Relaxed structures: In0.3125Al0.6875As0.875P0.125/In0.5Al0.5As0.375P0.625 on InP(001)

Each layer is strained to the substrate's lattice, and an alloy is one quasirandom cell.

A superlattice of the two layers (Al25As28In23P20), relaxed in r2SCAN:
96
Lattice="8.3226 0 0 0 8.3226 0 0 0 33.6853" pbc="T T T"
Al 0.01 4.158 0.631
In 0.011 0.006 0.654
Al 4.159 4.167 0.722
Al 4.16 8.315 0.726
As 6.282 4.086 2.024
As 2.048 4.167 1.999
As 6.17 0.078 2.142
As 2.162 8.315 2.113
Al 6.259 2.118 3.527
In 2.057 2.112 3.597
In 2.015 6.211 3.624
In 6.296 6.208 3.58
As 4.277 2.191 4.978
As 8.2 2.075 5.068
As 4.17 6.146 5.072
P 8.3 6.25 5.161
Al 4.183 4.148 6.432
Al 8.295 4.193 6.399
Al 8.257 8.293 6.439
In 4.216 0.027 6.461
As 2.079 4.155 7.743
As 1.971 0.003 7.845
As 6.24 4.169 7.779
P 6.35 8.317 7.876
Al 2.07 2.105 9.134
Al 6.257 2.062 9.101
Al 6.25 6.262 9.118
Al 2.076 6.215 9.15
As 8.311 2.182 10.438
As 4.174 2.072 10.462
As 8.3 6.146 10.472
As 4.186 6.252 10.494
Al 4.189 4.15 11.837
Al 4.184 0.013 11.859
In 8.29 0.021 11.908
Al 8.288 4.144 11.884
As 2.087 4.166 13.133
As 6.227 4.063 13.263
As 2.197 8.317 13.256
As 6.113 0.101 13.38
In 2.12 2.115 14.743
Al 6.192 2.117 14.793
In 2.079 6.208 14.764
In 6.234 6.21 14.789
As 8.242 2.073 16.157
P 0.007 6.253 16.213
As 4.229 2.189 16.296
As 4.145 6.142 16.346
In 0.042 4.196 17.686
In 0.012 8.29 17.726
In 4.146 0.005 17.775
Al 4.112 4.164 17.751
P 2.174 4.247 19.131
As 6.147 4.161 19.092
P 6.255 0.001 19.185
P 2.065 8.241 19.255
Al 2.107 6.207 20.533
In 2.095 2.124 20.589
In 6.222 2.066 20.638
In 6.21 6.257 20.63
P 0.128 6.131 21.884
P 0.008 2.181 22.046
P 4.021 6.245 21.986
P 4.144 2.077 22.113
Al 4.16 4.195 23.274
Al 8.318 4.207 23.285
In 0.084 8.27 23.314
Al 4.079 8.291 23.283
P 6.229 4.284 24.513
As 2.088 4.165 24.636
As 6.124 8.208 24.628
P 2.211 8.31 24.744
Al 2.12 2.056 25.961
In 6.206 2.156 25.969
Al 6.162 6.165 25.979
Al 2.158 6.253 25.984
As 0.004 6.25 27.204
As 0.118 2.061 27.345
P 4.151 6.134 27.319
As 4.039 2.175 27.458
In 0.109 4.209 28.818
Al 4.076 4.249 28.776
In 4.139 8.233 28.813
In 0.035 8.265 28.866
As 6.132 4.177 30.093
P 6.231 8.308 30.246
P 2.224 4.306 30.267
P 2.106 8.188 30.364
In 2.147 2.11 31.624
In 6.186 2.089 31.652
Al 2.132 6.218 31.712
In 6.207 6.232 31.688
P 0.011 2.19 33
P 0.095 6.135 32.987
P 4.083 6.243 33.144
P 4.156 2.078 33.195
